Relaxed structures: Cmc21 Rb2S3(010) on I-4 Cu2ZnSnS4(100)

2 cells of Rb2S3(010) on 2 of Cu2ZnSnS4(100), with [101] along [001]; the film is strained by +2.1% and −0.2% in the plane and −0.8% along its normal. The learned potential PET-MAD placed the film on the substrate, for up to three pairs of terminations. DFT then relaxed up to 6 Å on each side of the interface, with the rest of the substrate held and the rest of the film rigid, and the same atoms of each slab alone.

The interface (36 Cu, 32 Rb, 120 S, 18 Sn and 18 Zn atoms), relaxed in r2SCAN+rVV10:
224
Lattice="0 10.7689 0 -10.7916 0 0 0 0 60.48" pbc="T T F"
S -8.949 4.797 7.849
S -3.553 4.797 7.849
S -7.422 6.274 7.953
S -2.027 6.274 7.953
Sn -8.668 8.341 9.063
Sn -3.272 8.341 9.063
Zn -5.405 5.524 9.239
Zn -0.009 5.524 9.239
Cu -8.528 3.329 9.438
Cu -3.132 3.329 9.438
Cu -10.445 10.395 9.828
Cu -5.049 10.395 9.828
S -9.293 1.409 10.371
S -3.897 1.409 10.371
S -6.723 4.079 10.524
S -1.327 4.079 10.524
S -6.783 9.297 10.536
S -1.387 9.297 10.536
S -9.54 6.74 10.747
S -4.144 6.74 10.747
Cu -8.086 5.37 11.842
Cu -2.69 5.37 11.842
Zn -8.018 10.751 11.835
Zn -2.622 10.751 11.835
Sn -10.755 2.68 11.926
Sn -5.36 2.68 11.926
Cu -5.447 8.118 11.989
Cu -0.051 8.118 11.989
S -6.726 6.667 13.194
S -1.33 6.667 13.194
S -9.498 9.521 13.204
S -4.102 9.521 13.204
S -6.78 1.289 13.32
S -1.385 1.289 13.32
S -9.333 4.083 13.302
S -3.938 4.083 13.302
Cu -5.396 0 14.599
Cu 0 0 14.599
Cu -8.094 2.692 14.599
Cu -2.698 2.692 14.599
Zn -5.396 5.385 14.599
Zn 0 5.385 14.599
Sn -8.094 8.077 14.599
Sn -2.698 8.077 14.599
S -9.399 1.3 15.87
S -4.003 1.3 15.87
S -6.823 4.085 15.904
S -1.428 4.085 15.904
S -9.486 6.684 16.027
S -4.091 6.684 16.027
S -6.666 9.469 15.992
S -1.27 9.469 15.992
Zn -8.094 0 17.297
Zn -2.698 0 17.297
Sn -5.396 2.692 17.297
Sn 0 2.692 17.297
Cu -8.094 5.385 17.297
Cu -2.698 5.385 17.297
Cu -5.396 8.077 17.297
Cu 0 8.077 17.297
S -6.701 6.684 18.567
S -1.305 6.684 18.567
S -9.521 9.469 18.602
S -4.125 9.469 18.602
S -6.789 1.3 18.725
S -1.393 1.3 18.725
S -9.364 4.085 18.69
S -3.968 4.085 18.69
Cu -5.396 0 19.995
Cu 0 0 19.995
Cu -8.094 2.692 19.995
Cu -2.698 2.692 19.995
Zn -5.396 5.385 19.995
Zn 0 5.385 19.995
Sn -8.094 8.077 19.995
Sn -2.698 8.077 19.995
S -9.399 1.3 21.265
S -4.003 1.3 21.265
S -6.823 4.085 21.3
S -1.428 4.085 21.3
S -9.486 6.684 21.422
S -4.091 6.684 21.422
S -6.666 9.469 21.388
S -1.27 9.469 21.388
Zn -8.094 0 22.693
Zn -2.698 0 22.693
Sn -5.396 2.692 22.693
Sn 0 2.692 22.693
Cu -8.094 5.385 22.693
Cu -2.698 5.385 22.693
Cu -5.396 8.077 22.693
Cu 0 8.077 22.693
S -6.701 6.684 23.963
S -1.305 6.684 23.963
S -9.521 9.469 23.998
S -4.125 9.469 23.998
S -6.789 1.3 24.12
S -1.393 1.3 24.12
S -9.364 4.085 24.086
S -3.968 4.085 24.086
Cu -5.396 0 25.391
Cu 0 0 25.391
Cu -8.094 2.692 25.391
Cu -2.698 2.692 25.391
Zn -5.396 5.385 25.391
Zn 0 5.385 25.391
Sn -8.094 8.077 25.391
Sn -2.698 8.077 25.391
S -4.043 1.348 26.629
S -9.405 1.315 26.654
S -6.842 4.118 26.742
S -1.402 4.057 26.696
S -9.459 6.672 26.823
S -4.118 6.694 26.802
S -6.676 9.476 26.788
S -1.284 9.504 26.768
Zn -2.768 0.038 28.032
Cu -2.719 5.371 28.01
Cu 0 8.08 28.027
Zn -8.091 0.037 28.079
Sn -10.73 2.724 28.133
Sn -5.409 2.706 28.116
Cu -5.408 8.038 28.091
Cu -8.057 5.447 28.203
S -1.382 6.734 29.235
S -9.555 9.502 29.34
S -4.114 9.465 29.313
S -1.429 1.305 29.527
S -3.99 4.166 29.451
S -6.705 6.798 29.482
S -6.852 1.362 29.569
S -9.339 4.121 29.59
Cu -2.309 3.139 30.464
Cu -5.351 0.033 30.554
Zn -0.052 5.561 30.673
Cu -0.374 10.395 30.651
Cu -7.702 3.156 30.782
Sn -2.281 8.517 30.756
Zn -5.409 5.425 30.909
Sn -8.153 8.238 30.888
S -3.588 6.624 31.939
S -1.413 4.223 32.149
S -9.719 6.922 32.136
S -6.394 4.026 32.324
S -9.563 1.731 32.585
S -10.722 0.017 32.803
S -5.462 10.501 32.753
S -7.388 9.736 32.859
S -10.647 3.308 33.31
Rb -2.818 1.38 33.541
S -4.116 7.273 33.827
Rb -7.311 6.488 34.091
Rb -1.037 7.938 34.319
Rb -6.856 2.128 34.617
Rb -9.412 10.542 35.812
Rb -3.922 4.948 35.889
Rb -5.117 9.324 35.971
Rb -10.473 4.103 36.308
S -4.275 1.772 36.698
S -1.881 10.227 36.682
S -9.548 7.266 36.752
S -7.264 4.828 36.895
S -2.23 1.482 37.036
S -7.566 6.864 37.283
S -7.587 1.469 38.098
S -2.199 6.859 38.082
S -9.597 1.858 38.536
S -1.864 4.837 38.538
S -4.201 7.242 38.536
S -7.26 10.221 38.538
Rb -5.124 3.962 39.12
Rb -10.52 9.346 39.12
Rb -9.303 5.165 39.49
Rb -3.908 10.55 39.49
Rb -1.21 2.472 40.926
Rb -6.606 7.856 40.926
Rb -7.823 1.27 41.298
Rb -2.427 6.655 41.298
S -4.561 2.143 41.881
S -6.896 4.548 41.881
S -9.957 7.527 41.881
S -1.5 9.932 41.881
S -4.894 4.155 42.328
S -10.29 9.54 42.328
S -10.293 4.156 43.231
S -4.897 9.54 43.231
S -9.958 2.145 43.679
S -1.503 4.55 43.677
S -4.562 7.529 43.679
S -6.899 9.934 43.677
Rb -2.426 1.27 44.261
Rb -7.822 6.654 44.261
Rb -6.606 2.473 44.631
Rb -1.21 7.857 44.631
Rb -3.908 5.164 46.067
Rb -9.304 10.549 46.067
Rb -10.521 3.963 46.439
Rb -5.125 9.347 46.439
S -4.198 1.856 47.022
S -7.259 4.835 47.022
S -9.594 7.24 47.022
S -1.863 10.219 47.022
S -2.197 1.463 47.469
S -7.592 6.847 47.469
S -7.63 1.46 48.47
S -2.234 6.845 48.47
S -9.633 1.841 48.932
S -1.847 4.841 48.936
S -4.237 7.225 48.932
S -7.243 10.226 48.936
Rb -5.138 3.941 49.365
Rb -10.534 9.326 49.365
Rb -9.323 5.153 49.676
Rb -3.927 10.538 49.676
Rb -1.423 2.268 51.063
Rb -6.819 7.653 51.063
Rb -7.777 1.308 51.762
Rb -2.381 6.693 51.762
S -4.579 2.086 52.022
S -7.001 4.505 52.024
S -9.974 7.47 52.022
S -1.605 9.89 52.024
S -5.051 4.035 52.567
S -10.447 9.419 52.567

The strained slab of Cmc21 Rb2S3(010) alone (32 Rb and 48 S atoms), relaxed in r2SCAN+rVV10:
80
Lattice="0 10.7689 0 -10.7916 0 0 0 0 33.6" pbc="T T F"
S -10.512 4.116 7.001
S -5.106 9.51 7.004
S -10.015 2.19 7.642
S -1.647 4.634 7.627
S -4.613 7.582 7.639
S -7.035 10.027 7.624
Rb -2.422 1.446 7.79
Rb -7.81 6.841 7.789
Rb -6.849 2.421 8.495
Rb -1.45 7.798 8.5
Rb -3.951 5.278 9.883
Rb -9.346 10.662 9.883
Rb -10.544 4.099 10.201
Rb -5.147 9.485 10.203
S -4.267 1.974 10.676
S -7.27 4.988 10.668
S -9.661 7.359 10.674
S -1.875 10.372 10.671
S -2.256 1.61 11.121
S -7.65 6.994 11.12
S -7.62 1.606 12.112
S -2.224 6.99 12.112
S -9.625 1.995 12.557
S -1.892 4.974 12.56
S -4.229 7.379 12.557
S -7.288 10.358 12.56
Rb -5.153 4.099 13.142
Rb -10.548 9.483 13.142
Rb -9.332 5.302 13.512
Rb -3.936 10.687 13.512
Rb -1.239 2.609 14.948
Rb -6.634 7.993 14.948
Rb -7.851 1.407 15.32
Rb -2.456 6.792 15.32
S -4.589 2.28 15.903
S -6.924 4.685 15.902
S -9.985 7.664 15.903
S -1.529 10.069 15.902
S -4.923 4.292 16.349
S -10.319 9.677 16.349
S -10.321 4.293 17.253
S -4.925 9.678 17.253
S -9.986 2.282 17.701
S -1.531 4.687 17.698
S -4.59 7.666 17.701
S -6.927 10.072 17.698
Rb -2.455 1.407 18.282
Rb -7.851 6.791 18.282
Rb -6.634 2.61 18.653
Rb -1.238 7.994 18.653
Rb -3.937 5.301 20.089
Rb -9.332 10.685 20.089
Rb -10.549 4.099 20.461
Rb -5.153 9.484 20.461
S -4.226 1.993 21.043
S -7.287 4.972 21.044
S -9.622 7.377 21.043
S -1.892 10.356 21.044
S -2.225 1.6 21.49
S -7.621 6.984 21.49
S -7.658 1.597 22.491
S -2.262 6.982 22.491
S -9.662 1.978 22.954
S -1.876 4.978 22.957
S -4.266 7.362 22.954
S -7.271 10.363 22.957
Rb -5.166 4.078 23.387
Rb -10.562 9.463 23.387
Rb -9.351 5.29 23.698
Rb -3.955 10.675 23.698
Rb -1.452 2.405 25.084
Rb -6.847 7.79 25.084
Rb -7.805 1.445 25.783
Rb -2.409 6.83 25.783
S -4.607 2.223 26.044
S -7.03 4.643 26.045
S -10.003 7.607 26.044
S -1.634 10.027 26.045
S -5.079 4.172 26.589
S -10.475 9.556 26.589

The interface (36 Cu, 32 Rb, 120 S, 18 Sn and 18 Zn atoms), relaxed in r2SCAN+rVV10:
224
Lattice="0 10.7689 0 -10.7916 0 0 0 0 60.48" pbc="T T F"
S -8.949 4.797 7.701
S -3.553 4.797 7.701
S -7.422 6.274 7.804
S -2.027 6.274 7.804
Sn -8.668 8.341 8.915
Sn -3.272 8.341 8.915
Zn -5.405 5.524 9.09
Zn -0.009 5.524 9.09
Cu -8.528 3.329 9.29
Cu -3.132 3.329 9.29
Cu -10.445 10.395 9.68
Cu -5.049 10.395 9.68
S -9.293 1.409 10.223
S -3.897 1.409 10.223
S -6.723 4.079 10.376
S -1.327 4.079 10.376
S -6.783 9.297 10.388
S -1.387 9.297 10.388
S -9.54 6.74 10.599
S -4.144 6.74 10.599
Cu -8.086 5.37 11.694
Cu -2.69 5.37 11.694
Zn -8.018 10.751 11.687
Zn -2.622 10.751 11.687
Sn -10.755 2.68 11.778
Sn -5.36 2.68 11.778
Cu -5.447 8.118 11.841
Cu -0.051 8.118 11.841
S -6.726 6.667 13.045
S -1.33 6.667 13.045
S -9.498 9.521 13.056
S -4.102 9.521 13.056
S -6.78 1.289 13.171
S -1.385 1.289 13.171
S -9.333 4.083 13.154
S -3.938 4.083 13.154
Cu -5.396 0 14.451
Cu 0 0 14.451
Cu -8.094 2.692 14.451
Cu -2.698 2.692 14.451
Zn -5.396 5.385 14.451
Zn 0 5.385 14.451
Sn -8.094 8.077 14.451
Sn -2.698 8.077 14.451
S -9.399 1.3 15.721
S -4.003 1.3 15.721
S -6.823 4.085 15.756
S -1.428 4.085 15.756
S -6.666 9.469 15.844
S -1.27 9.469 15.844
S -9.486 6.684 15.878
S -4.091 6.684 15.878
Zn -8.094 0 17.149
Zn -2.698 0 17.149
Sn -5.396 2.692 17.149
Sn 0 2.692 17.149
Cu -8.094 5.385 17.149
Cu -2.698 5.385 17.149
Cu -5.396 8.077 17.149
Cu 0 8.077 17.149
S -6.701 6.684 18.419
S -1.305 6.684 18.419
S -9.364 4.085 18.542
S -3.968 4.085 18.542
S -9.521 9.469 18.454
S -4.125 9.469 18.454
S -6.789 1.3 18.576
S -1.393 1.3 18.576
Cu -5.396 0 19.847
Cu 0 0 19.847
Cu -8.094 2.692 19.847
Cu -2.698 2.692 19.847
Zn -5.396 5.385 19.847
Zn 0 5.385 19.847
Sn -8.094 8.077 19.847
Sn -2.698 8.077 19.847
S -9.399 1.3 21.117
S -4.003 1.3 21.117
S -6.823 4.085 21.152
S -1.428 4.085 21.152
S -6.666 9.469 21.239
S -1.27 9.469 21.239
S -9.486 6.684 21.274
S -4.091 6.684 21.274
Zn -8.094 0 22.545
Zn -2.698 0 22.545
Sn -5.396 2.692 22.545
Sn 0 2.692 22.545
Cu -8.094 5.385 22.545
Cu -2.698 5.385 22.545
Cu -5.396 8.077 22.545
Cu 0 8.077 22.545
S -6.701 6.684 23.815
S -1.305 6.684 23.815
S -9.521 9.469 23.85
S -4.125 9.469 23.85
S -9.364 4.085 23.937
S -3.968 4.085 23.937
S -6.789 1.3 23.972
S -1.393 1.3 23.972
Cu -5.396 0 25.242
Cu 0 0 25.242
Cu -8.094 2.692 25.242
Cu -2.698 2.692 25.242
Zn -5.396 5.385 25.242
Zn 0 5.385 25.242
Sn -8.094 8.077 25.242
Sn -2.698 8.077 25.242
S -4.03 1.331 26.489
S -9.445 1.35 26.488
S -6.8 4.055 26.537
S -1.407 4.069 26.572
S -6.667 9.471 26.622
S -1.279 9.474 26.62
S -9.487 6.683 26.66
S -4.071 6.669 26.663
Zn -8.177 0.012 27.869
Zn -2.775 -0.001 27.905
Cu -8.063 5.388 27.905
Cu -5.402 8.047 27.949
Sn -10.753 2.727 28.034
Sn -5.381 2.691 27.999
Cu -2.659 5.416 27.98
Cu -0.063 8.016 27.962
S -9.502 9.415 29.134
S -6.686 6.645 29.174
S -4.06 9.394 29.192
S -1.301 6.673 29.273
S -6.869 1.267 29.37
S -1.497 1.328 29.389
S -3.941 4.134 29.366
S -9.298 4.177 29.355
Cu -0.541 10.22 30.042
Cu -5.939 10.148 30.053
Cu -7.662 3.165 30.396
Cu -2.223 3.272 30.434
Sn -7.764 8.389 30.64
Zn -5.172 5.712 30.671
Zn -10.646 5.6 30.823
Sn -2.32 8.426 30.786
S -6.112 3.754 31.868
S -0.877 3.93 31.972
S -9.276 7.057 31.985
S -4.023 7.129 32.007
Rb -1.529 1.386 33.73
Rb -7.82 0.135 33.818
S -6.883 3.623 33.841
Rb -6.646 6.916 33.91
Rb -2.28 5.63 34.215
S -1.438 8.883 34.785
S -4.804 1.164 34.905
S -5.261 3.167 35.049
S -9.968 6.547 35.27
S -10.332 8.528 35.419
S -10.37 3.138 36.107
S -4.919 8.513 36.19
S -9.864 1.134 36.42
S -4.545 6.497 36.601
S -6.943 8.861 36.589
S -1.569 3.407 36.672
Rb -2.423 0.17 37.139
Rb -7.684 5.414 37.151
Rb -6.638 1.258 37.631
Rb -1.321 6.722 37.693
Rb -3.905 4.043 38.971
Rb -9.301 9.428 38.971
Rb -10.518 2.842 39.343
Rb -5.122 8.226 39.343
S -4.195 0.735 39.925
S -7.255 3.714 39.926
S -9.591 6.119 39.925
S -1.86 9.098 39.926
S -2.193 0.342 40.372
S -7.589 5.726 40.372
S -7.592 0.343 41.276
S -2.196 5.727 41.276
S -9.593 0.737 41.721
S -1.861 3.716 41.723
S -4.197 6.121 41.721
S -7.257 9.1 41.723
Rb -5.121 2.841 42.305
Rb -10.517 8.225 42.305
Rb -9.3 4.044 42.676
Rb -3.904 9.429 42.676
Rb -1.207 1.351 44.112
Rb -6.603 6.735 44.112
Rb -7.82 0.149 44.484
Rb -2.424 5.534 44.484
S -4.558 1.022 45.067
S -6.893 3.427 45.066
S -9.953 6.406 45.067
S -1.497 8.812 45.066
S -4.891 3.034 45.513
S -10.287 8.419 45.513
S -10.289 3.035 46.417
S -4.894 8.42 46.417
S -9.954 1.024 46.865
S -1.5 3.429 46.862
S -4.559 6.408 46.865
S -6.895 8.814 46.862
Rb -2.423 0.149 47.446
Rb -7.819 5.533 47.446
Rb -6.602 1.352 47.817
Rb -1.207 6.737 47.817
Rb -3.854 4.085 49.245
Rb -9.25 9.47 49.245
Rb -10.549 2.788 49.6
Rb -5.153 8.173 49.6
S -4.22 0.736 50.238
S -7.217 3.735 50.241
S -9.616 6.12 50.238
S -1.822 9.12 50.241
S -2.206 0.363 50.69
S -7.602 5.747 50.69
S -7.58 0.38 51.599
S -2.184 5.764 51.599
S -9.587 0.74 52.038
S -1.821 3.755 52.028
S -4.191 6.125 52.038
S -7.216 9.14 52.028
Rb -4.989 2.955 52.567
Rb -10.385 8.339 52.567
Rb -9.419 3.924 52.771
Rb -4.024 9.309 52.771

The strained slab of Cmc21 Rb2S3(010) alone (32 Rb and 48 S atoms), relaxed in r2SCAN+rVV10:
80
Lattice="0 10.7689 0 -10.7916 0 0 0 0 32" pbc="T T F"
Rb -1.317 1.236 6.649
Rb -6.713 6.62 6.649
Rb -7.686 0.261 6.828
Rb -2.292 5.646 6.828
S -4.519 1.056 7.365
S -6.884 3.421 7.358
S -9.916 6.442 7.363
S -1.49 8.806 7.358
S -4.865 3.076 7.785
S -10.262 8.462 7.783
S -10.277 3.067 8.726
S -4.882 8.451 8.726
S -9.91 1.047 9.166
S -1.507 3.427 9.166
S -4.515 6.432 9.167
S -6.904 8.81 9.167
Rb -2.447 0.097 9.785
Rb -7.845 5.479 9.784
Rb -6.535 1.402 10.123
Rb -1.139 6.788 10.122
Rb -3.896 4.046 11.577
Rb -9.292 9.43 11.577
Rb -10.509 2.844 11.948
Rb -5.113 8.229 11.948
S -4.186 0.737 12.531
S -7.247 3.717 12.531
S -9.582 6.122 12.531
S -1.851 9.101 12.531
S -2.185 0.345 12.978
S -7.581 5.729 12.978
S -7.583 0.346 13.882
S -2.187 5.73 13.882
S -9.585 0.74 14.327
S -1.852 3.719 14.329
S -4.189 6.124 14.327
S -7.248 9.103 14.329
Rb -5.113 2.844 14.911
Rb -10.508 8.228 14.911
Rb -9.292 4.047 15.281
Rb -3.896 9.431 15.281
Rb -1.198 1.354 16.718
Rb -6.594 6.738 16.718
Rb -7.811 0.152 17.09
Rb -2.415 5.537 17.09
S -4.549 1.024 17.672
S -6.884 3.43 17.672
S -9.945 6.409 17.672
S -1.488 8.814 17.672
S -4.883 3.037 18.119
S -10.279 8.421 18.119
S -10.281 3.038 19.023
S -4.885 8.422 19.023
S -9.946 1.026 19.47
S -1.491 3.432 19.468
S -4.55 6.411 19.47
S -6.887 8.816 19.468
Rb -2.415 0.151 20.052
Rb -7.81 5.536 20.052
Rb -6.594 1.355 20.422
Rb -1.198 6.739 20.422
Rb -3.846 4.088 21.85
Rb -9.242 9.473 21.85
Rb -10.54 2.791 22.206
Rb -5.145 8.175 22.206
S -4.212 0.738 22.844
S -7.209 3.738 22.847
S -9.607 6.123 22.844
S -1.813 9.122 22.847
S -2.198 0.366 23.296
S -7.594 5.75 23.296
S -7.572 0.382 24.205
S -2.176 5.767 24.205
S -9.579 0.743 24.644
S -1.812 3.758 24.633
S -4.183 6.127 24.644
S -7.208 9.142 24.633
Rb -4.981 2.958 25.172
Rb -10.377 8.342 25.172
Rb -9.411 3.927 25.377
Rb -4.015 9.311 25.377

The interface (36 Cu, 32 Rb, 120 S, 18 Sn and 18 Zn atoms), relaxed in r2SCAN+rVV10:
224
Lattice="0 10.7689 0 -10.7916 0 0 0 0 60.48" pbc="T T F"
S -9.363 9.623 7.303
S -3.967 9.623 7.303
S -6.854 6.584 7.367
S -1.458 6.584 7.367
Sn -8.13 8.156 8.616
Sn -2.735 8.156 8.616
Cu -10.537 10.191 9.009
Cu -5.141 10.191 9.009
Zn -5.644 5.97 9.067
Zn -0.248 5.97 9.067
Cu -8.105 2.675 9.834
Cu -2.709 2.675 9.834
S -9.551 1.166 10.16
S -4.156 1.166 10.16
S -6.653 4.163 10.212
S -1.258 4.163 10.212
S -9.369 6.748 10.31
S -3.973 6.748 10.31
S -6.733 9.38 10.291
S -1.338 9.38 10.291
Cu -8.063 5.372 11.587
Cu -2.667 5.372 11.587
Cu -10.773 8.05 11.571
Cu -5.377 8.05 11.571
Zn -8.083 10.719 11.585
Zn -2.687 10.719 11.585
Sn -10.763 2.676 11.676
Sn -5.367 2.676 11.676
S -6.69 6.687 12.887
S -1.294 6.687 12.887
S -9.53 9.462 12.925
S -4.134 9.462 12.925
S -6.816 1.28 13.05
S -1.42 1.28 13.05
S -9.329 4.11 13.021
S -3.933 4.11 13.021
Cu -5.396 0 14.313
Cu 0 0 14.313
Cu -8.094 2.692 14.313
Cu -2.698 2.692 14.313
Zn -5.396 5.385 14.313
Zn 0 5.385 14.313
Sn -8.094 8.077 14.313
Sn -2.698 8.077 14.313
S -9.399 1.3 15.584
S -4.003 1.3 15.584
S -6.823 4.085 15.619
S -1.428 4.085 15.619
S -9.486 6.684 15.741
S -4.091 6.684 15.741
S -6.666 9.469 15.706
S -1.27 9.469 15.706
Zn -8.094 0 17.011
Zn -2.698 0 17.011
Sn -5.396 2.692 17.011
Sn 0 2.692 17.011
Cu -8.094 5.385 17.011
Cu -2.698 5.385 17.011
Cu -5.396 8.077 17.011
Cu 0 8.077 17.011
S -6.701 6.684 18.282
S -1.305 6.684 18.282
S -9.521 9.469 18.316
S -4.125 9.469 18.316
S -6.789 1.3 18.439
S -1.393 1.3 18.439
S -9.364 4.085 18.404
S -3.968 4.085 18.404
Cu -5.396 0 19.709
Cu 0 0 19.709
Cu -8.094 2.692 19.709
Cu -2.698 2.692 19.709
Zn -5.396 5.385 19.709
Zn 0 5.385 19.709
Sn -8.094 8.077 19.709
Sn -2.698 8.077 19.709
S -9.399 1.3 20.98
S -4.003 1.3 20.98
S -6.823 4.085 21.014
S -1.428 4.085 21.014
S -9.486 6.684 21.137
S -4.091 6.684 21.137
S -6.666 9.469 21.102
S -1.27 9.469 21.102
Zn -8.094 0 22.407
Zn -2.698 0 22.407
Sn -5.396 2.692 22.407
Sn 0 2.692 22.407
Cu -8.094 5.385 22.407
Cu -2.698 5.385 22.407
Cu -5.396 8.077 22.407
Cu 0 8.077 22.407
S -6.701 6.684 23.678
S -1.305 6.684 23.678
S -9.521 9.469 23.712
S -4.125 9.469 23.712
S -6.789 1.3 23.835
S -1.393 1.3 23.835
S -9.364 4.085 23.8
S -3.968 4.085 23.8
Cu -5.396 0 25.105
Cu 0 0 25.105
Cu -8.094 2.692 25.105
Cu -2.698 2.692 25.105
Zn -5.396 5.385 25.105
Zn 0 5.385 25.105
Sn -8.094 8.077 25.105
Sn -2.698 8.077 25.105
S -9.332 1.245 26.369
S -3.943 1.255 26.358
S -6.889 4.144 26.396
S -1.493 4.14 26.38
S -9.498 6.691 26.547
S -4.116 6.691 26.543
S -6.663 9.462 26.513
S -1.245 9.459 26.509
Sn -0.066 2.639 27.711
Sn -5.435 2.664 27.69
Cu -2.749 5.358 27.826
Cu -5.448 8.034 27.842
Zn -2.68 10.73 27.839
Cu -8.153 5.356 27.861
Cu -10.784 8.074 27.86
Zn -8.103 10.714 27.865
S -6.827 6.748 29.145
S -1.4 6.74 29.081
S -4.069 9.371 29.094
S -9.551 4.136 29.239
S -4.138 4.142 29.21
S -9.464 9.386 29.21
S -1.268 1.15 29.329
S -6.63 1.183 29.285
Cu -8.06 2.699 29.62
Cu -2.693 2.673 29.67
Zn -5.134 5.915 30.325
Zn -10.494 5.971 30.288
Cu -5.624 10.198 30.378
Cu -0.281 10.19 30.47
Sn -2.672 8.131 30.72
Sn -8.002 8.194 30.831
S -9.312 6.572 32.046
S -3.917 6.555 32.031
S -1.58 9.665 32.136
S -6.841 9.78 32.118
Rb -10 3.606 34.265
Rb -4.575 8.802 34.38
Rb -5.625 2.294 34.45
Rb -0.262 7.879 34.587
S -10.13 0.307 35.104
S -2.445 3.226 35.097
S -4.869 5.502 35.229
S -7.887 8.643 35.382
S -2.861 5.194 35.572
S -8.19 10.655 35.646
S -8.212 5.263 36.525
S -2.807 10.632 36.534
S -7.838 3.232 36.884
S -4.825 0.236 36.959
S -10.233 5.606 36.963
S -2.435 8.625 37.008
Rb -0.348 2.316 37.534
Rb -5.699 7.681 37.587
Rb -4.516 3.51 37.925
Rb -9.936 8.939 37.983
Rb -7.223 0.84 39.359
Rb -1.827 6.224 39.359
Rb -8.44 5.023 39.731
Rb -3.044 10.407 39.731
S -10.574 0.51 40.314
S -2.117 2.916 40.313
S -5.178 5.895 40.314
S -7.513 8.3 40.313
S -0.116 2.523 40.76
S -5.511 7.908 40.76
S -5.514 2.524 41.664
S -0.118 7.909 41.664
S -5.179 0.513 42.111
S -7.516 2.918 42.109
S -10.575 5.897 42.111
S -2.12 8.303 42.109
Rb -3.043 5.022 42.693
Rb -8.439 10.406 42.693
Rb -1.827 0.841 43.064
Rb -7.223 6.226 43.064
Rb -9.921 3.532 44.5
Rb -4.525 8.916 44.5
Rb -5.742 2.331 44.872
Rb -0.346 7.715 44.872
S -10.211 0.224 45.454
S -2.48 3.203 45.455
S -4.815 5.608 45.454
S -7.876 8.587 45.455
S -2.814 5.215 45.901
S -8.209 10.6 45.901
S -8.212 5.216 46.805
S -2.816 10.601 46.805
S -4.818 0.226 47.25
S -10.213 5.61 47.25
S -7.877 3.205 47.253
S -2.481 8.589 47.253
Rb -0.345 2.33 47.834
Rb -5.741 7.714 47.834
Rb -4.525 3.533 48.205
Rb -9.92 8.918 48.205
Rb -7.172 0.882 49.633
Rb -1.777 6.267 49.633
Rb -8.471 4.969 49.988
Rb -3.075 10.354 49.988
S -10.536 0.532 50.629
S -2.142 2.917 50.626
S -5.14 5.916 50.629
S -7.538 8.301 50.626
S -0.129 2.544 51.078
S -5.524 7.928 51.078
S -5.502 2.561 51.988
S -0.106 7.945 51.988
S -5.139 0.552 52.416
S -7.509 2.921 52.426
S -10.535 5.936 52.416
S -2.113 8.306 52.426
Rb -2.911 5.136 52.954
Rb -8.307 10.521 52.954
Rb -1.946 0.721 53.159
Rb -7.342 6.105 53.159
